Relaxed surfaces of Rh2InNiO6 (R3)

Miller indices refer to the conventional cell with roughly a = 5.2 Å, c = 13.9 Å. A slab's termination, or an adsorbate's site, needn't be the most stable one. Unless it was free, the lattice is the bulk crystal's, which may come from another functional.

A (0001) slab (2 In, 2 Ni, 12 O and 4 Rh atoms, net moment 2.4 μB), relaxed in RPBE with the first 10 atoms held:
20
Lattice="5.2835 0 0 -2.6417 4.5756 0 0 0 23.0385" pbc="T T F"
In 0 0 6.647
O 2.056 0.051 6.692
O 4.212 1.755 6.692
O 1.658 2.77 6.692
Rh 0 3.05 7.8
Rh 2.642 1.525 7.96
O 0.815 1.636 9.02
O -1.632 3.052 9.02
O 0.817 4.463 9.02
Ni 0 0 9.868
In 0 3.05 10.721
O 1.583 0.158 11.502
O 4.355 1.292 11.502
O 1.987 3.125 11.502
Rh 2.642 1.525 12.644
Rh 0 0 12.76
O 3.521 0.071 13.747
O 0.943 1.491 13.747
O 3.462 3.014 13.747
Ni 0 3.05 14.103

A (0001) slab (2 In, 2 Ni, 12 O and 4 Rh atoms, net moment 2.5 μB), relaxed in RPBE with the first 10 atoms held:
20
Lattice="5.2835 0 0 -2.6417 4.5756 0 0 0 23.0385" pbc="T T F"
Ni 0 3.05 6.468
O 3.511 0.077 6.821
O 0.953 1.497 6.821
O 3.461 3.002 6.821
Rh 0 0 7.791
Rh 2.642 1.525 7.942
O 1.55 0.134 9.069
O 4.392 1.275 9.069
O 1.983 3.166 9.069
In 0 3.05 9.868
Ni 0 0 10.6
O 0.816 1.561 11.572
O -1.698 3.089 11.572
O 0.882 4.502 11.572
Rh 2.642 1.525 12.607
Rh 0 3.05 12.741
In 0 0 13.719
O 2.06 0.041 13.852
O 4.218 1.763 13.852
O 1.648 2.771 13.852

A (0001) slab with O added as an adsorbate (6 In, 6 Ni, 37 O and 12 Rh atoms, net moment 6.7 μB), relaxed in RPBE with the first 30 atoms held:
61
Lattice="0 9.1512 0 -7.9252 4.5756 0 0 0 23.0385" pbc="T T F"
In 0 0 6.647
In -2.642 4.576 6.647
In -5.283 9.151 6.647
O -1.072 1.755 6.692
O -3.626 2.77 6.692
O -5.87 4.626 6.692
O -0.586 4.626 6.692
O -3.714 6.33 6.692
O -6.267 7.346 6.692
O -0.984 7.346 6.692
O -3.228 9.202 6.692
O -6.355 10.906 6.692
Rh -5.283 3.05 7.8
Rh 0 3.05 7.8
Rh -2.642 7.626 7.8
Rh -2.642 1.525 7.96
Rh -5.283 6.101 7.96
Rh 0 6.101 7.96
O -1.632 3.052 9.02
O -4.466 4.463 9.02
O -7.11 6.212 9.02
O -1.827 6.212 9.02
O -4.274 7.627 9.02
O -7.108 9.039 9.02
O -1.824 9.039 9.02
O -4.469 10.788 9.02
O -6.916 12.203 9.02
Ni 0 0 9.868
Ni -2.642 4.576 9.868
Ni -5.283 9.151 9.868
In -5.283 3.05 10.727
In 0 3.05 10.726
In -2.642 7.626 10.721
O -0.933 1.284 11.488
O -3.294 3.123 11.501
O -6.341 4.737 11.501
O -1.063 4.741 11.488
O -3.574 5.867 11.504
O -5.929 7.701 11.488
O -0.652 7.698 11.504
O -3.699 9.313 11.504
O -6.215 10.442 11.501
Rh -2.631 1.523 12.646
Rh -5.286 6.111 12.646
Rh -0.008 6.093 12.646
Rh -0.005 0.008 12.761
Rh -2.633 4.576 12.761
Rh -5.288 9.143 12.761
O -1.785 3.021 13.68
O -4.404 4.648 13.743
O -7.007 6.095 13.68
O -1.701 6.065 13.746
O -4.464 7.592 13.746
O -7.059 9.186 13.68
O -1.76 9.221 13.746
O -4.34 10.641 13.743
O -7.107 12.164 13.743
Ni -5.283 3.05 14.115
Ni -2.642 7.626 14.138
Ni 0 3.05 14.437
O 0 3.05 16.086

A (0001) slab (6 In, 6 Ni, 36 O and 12 Rh atoms, net moment 7.1 μB), relaxed in RPBE with the first 30 atoms held:
60
Lattice="0 9.1512 0 -7.9252 4.5756 0 0 0 23.0385" pbc="T T F"
In 0 0 6.647
In -2.642 4.576 6.647
In -5.283 9.151 6.647
O -1.072 1.755 6.692
O -3.626 2.77 6.692
O -5.87 4.626 6.692
O -0.586 4.626 6.692
O -3.714 6.33 6.692
O -6.267 7.346 6.692
O -0.984 7.346 6.692
O -3.228 9.202 6.692
O -6.355 10.906 6.692
Rh -5.283 3.05 7.8
Rh 0 3.05 7.8
Rh -2.642 7.626 7.8
Rh -2.642 1.525 7.96
Rh -5.283 6.101 7.96
Rh 0 6.101 7.96
O -1.632 3.052 9.02
O -4.466 4.463 9.02
O -7.11 6.212 9.02
O -1.827 6.212 9.02
O -4.274 7.627 9.02
O -7.108 9.039 9.02
O -1.824 9.039 9.02
O -4.469 10.788 9.02
O -6.916 12.203 9.02
Ni 0 0 9.868
Ni -2.642 4.576 9.868
Ni -5.283 9.151 9.868
In -5.283 3.05 10.721
In 0 3.05 10.72
In -2.642 7.626 10.721
O -0.929 1.292 11.503
O -3.296 3.125 11.502
O -6.342 4.734 11.502
O -1.058 4.734 11.503
O -3.571 5.868 11.502
O -5.938 7.701 11.503
O -0.655 7.701 11.502
O -3.7 9.309 11.502
O -6.213 10.443 11.502
Rh -2.642 1.525 12.644
Rh -5.283 6.101 12.644
Rh 0 6.101 12.644
Rh 0 0 12.761
Rh -2.641 4.575 12.761
Rh -5.284 9.151 12.761
O -1.822 3.014 13.747
O -4.404 4.647 13.747
O -6.982 6.067 13.747
O -1.698 6.066 13.748
O -4.464 7.589 13.748
O -7.046 9.222 13.747
O -1.763 9.223 13.748
O -4.341 10.642 13.747
O -7.105 12.165 13.747
Ni -5.283 3.05 14.104
Ni 0 3.05 14.104
Ni -2.642 7.626 14.105

A (0001) slab with O2H added as an adsorbate (1 H, 6 In, 6 Ni, 38 O and 12 Rh atoms, net moment 8 μB), relaxed in RPBE with the first 30 atoms held:
63
Lattice="0 9.1512 0 -7.9252 4.5756 0 0 0 23.0385" pbc="T T F"
In 0 0 6.647
In -2.642 4.576 6.647
In -5.283 9.151 6.647
O -1.072 1.755 6.692
O -3.626 2.77 6.692
O -5.87 4.626 6.692
O -0.586 4.626 6.692
O -3.714 6.33 6.692
O -6.267 7.346 6.692
O -0.984 7.346 6.692
O -3.228 9.202 6.692
O -6.355 10.906 6.692
Rh -5.283 3.05 7.8
Rh 0 3.05 7.8
Rh -2.642 7.626 7.8
Rh -2.642 1.525 7.96
Rh -5.283 6.101 7.96
Rh 0 6.101 7.96
O -1.632 3.052 9.02
O -4.466 4.463 9.02
O -7.11 6.212 9.02
O -1.827 6.212 9.02
O -4.274 7.627 9.02
O -7.108 9.039 9.02
O -1.824 9.039 9.02
O -4.469 10.788 9.02
O -6.916 12.203 9.02
Ni 0 0 9.868
Ni -2.642 4.576 9.868
Ni -5.283 9.151 9.868
In -7.922 7.621 10.718
In -2.644 7.63 10.72
In -5.29 12.198 10.724
O -0.933 1.305 11.526
O -3.304 3.122 11.509
O -6.349 4.734 11.503
O -1.065 4.721 11.492
O -3.571 5.865 11.488
O -5.929 7.7 11.484
O -0.658 7.698 11.51
O -3.701 9.318 11.506
O -6.219 10.435 11.499
Rh -5.283 6.11 12.636
Rh -0.015 6.084 12.634
Rh -2.65 1.531 12.658
Rh -0.004 0.004 12.768
Rh -2.646 4.578 12.756
Rh -5.286 9.142 12.758
O -4.404 4.647 13.743
O -6.959 6.051 13.73
O -1.71 6.064 13.738
O -4.46 7.588 13.743
O -7.075 9.158 13.69
O -1.769 9.225 13.746
O -7.119 12.144 13.738
O -1.877 3.031 13.799
O -4.356 10.642 13.753
Ni -2.64 7.627 14.118
Ni -5.303 12.21 14.098
Ni -7.899 7.623 14.349
H -2.154 2.899 15.63
O -0.393 2.403 16.021
O -1.646 2.827 16.49

A (0001) slab with O2H added as an adsorbate (1 H, 6 In, 6 Ni, 38 O and 12 Rh atoms, net moment 6.3 μB), relaxed in RPBE with the first 30 atoms held:
63
Lattice="0 9.1512 0 -7.9252 4.5756 0 0 0 23.0385" pbc="T T F"
Ni -5.283 3.05 6.468
Ni 0 3.05 6.468
Ni -2.642 7.626 6.468
O -1.822 3.002 6.821
O -4.414 4.653 6.821
O -6.972 6.072 6.821
O -1.689 6.072 6.821
O -4.464 7.578 6.821
O -7.056 9.228 6.821
O -1.773 9.228 6.821
O -4.331 10.648 6.821
O -7.105 12.153 6.821
Rh 0 0 7.791
Rh -2.642 4.576 7.791
Rh -5.283 9.151 7.791
Rh -2.642 1.525 7.942
Rh -5.283 6.101 7.942
Rh 0 6.101 7.942
O -0.891 1.275 9.069
O -3.3 3.166 9.069
O -6.376 4.71 9.069
O -1.092 4.71 9.069
O -3.533 5.85 9.069
O -5.942 7.742 9.069
O -0.658 7.742 9.069
O -3.734 9.286 9.069
O -6.175 10.426 9.069
In -5.283 3.05 9.868
In 0 3.05 9.868
In -2.642 7.626 9.868
Ni -2.642 4.575 10.582
Ni -5.283 9.151 10.618
Ni 0 -0.001 10.67
O -7.099 6.184 11.509
O -1.806 9.064 11.514
O -6.945 12.205 11.51
O -1.692 3.077 11.571
O -4.417 4.5 11.567
O -1.82 6.149 11.567
O -4.341 7.664 11.61
O -7.042 9.079 11.61
O -4.466 10.709 11.617
Rh -5.323 6.1 12.612
Rh -2.621 10.643 12.619
Rh -7.906 10.71 12.614
Rh -7.916 7.59 12.751
Rh -2.615 7.65 12.751
Rh -5.32 12.213 12.753
In -2.642 4.574 13.575
In -5.284 9.152 13.742
O -1.012 1.68 13.784
O -3.631 2.776 13.836
O -5.974 4.619 13.774
O -0.589 4.619 13.832
O -3.708 6.329 13.83
O -0.946 7.43 13.776
O -6.279 7.341 13.876
O -3.217 9.191 13.881
O -6.354 10.92 13.881
In -0.003 9.149 14.658
O -0.094 8.974 16.719
O -7.467 5.661 17.256
H -0.306 1.385 17.784

A (0001) slab (6 In, 6 Ni, 36 O and 12 Rh atoms, net moment 7.6 μB), relaxed in RPBE with the first 30 atoms held:
60
Lattice="0 9.1512 0 -7.9252 4.5756 0 0 0 23.0385" pbc="T T F"
Ni -5.283 3.05 6.468
Ni 0 3.05 6.468
Ni -2.642 7.626 6.468
O -1.822 3.002 6.821
O -4.414 4.653 6.821
O -6.972 6.072 6.821
O -1.689 6.072 6.821
O -4.464 7.578 6.821
O -7.056 9.228 6.821
O -1.773 9.228 6.821
O -4.331 10.648 6.821
O -7.105 12.153 6.821
Rh 0 0 7.791
Rh -2.642 4.576 7.791
Rh -5.283 9.151 7.791
Rh -2.642 1.525 7.942
Rh -5.283 6.101 7.942
Rh 0 6.101 7.942
O -0.891 1.275 9.069
O -3.3 3.166 9.069
O -6.376 4.71 9.069
O -1.092 4.71 9.069
O -3.533 5.85 9.069
O -5.942 7.742 9.069
O -0.658 7.742 9.069
O -3.734 9.286 9.069
O -6.175 10.426 9.069
In -5.283 3.05 9.868
In 0 3.05 9.868
In -2.642 7.626 9.868
Ni 0 0 10.6
Ni -2.642 4.576 10.6
Ni -5.283 9.151 10.602
O -1.698 3.089 11.573
O -4.401 4.501 11.573
O -7.109 6.138 11.572
O -1.826 6.137 11.573
O -4.338 7.663 11.57
O -7.045 9.077 11.571
O -1.76 9.077 11.572
O -4.467 10.713 11.572
O -6.981 12.24 11.573
Rh -2.642 1.525 12.61
Rh -5.283 6.101 12.609
Rh 0 6.1 12.61
Rh -5.283 3.05 12.743
Rh 0 3.051 12.742
Rh -2.642 7.626 12.742
In 0 0 13.721
In -2.642 4.576 13.725
In -5.283 9.151 13.733
O -1.066 1.763 13.853
O -3.635 2.771 13.853
O -5.865 4.617 13.853
O -0.582 4.617 13.853
O -3.708 6.339 13.853
O -6.278 7.347 13.853
O -0.994 7.347 13.853
O -3.224 9.192 13.853
O -6.348 10.914 13.853
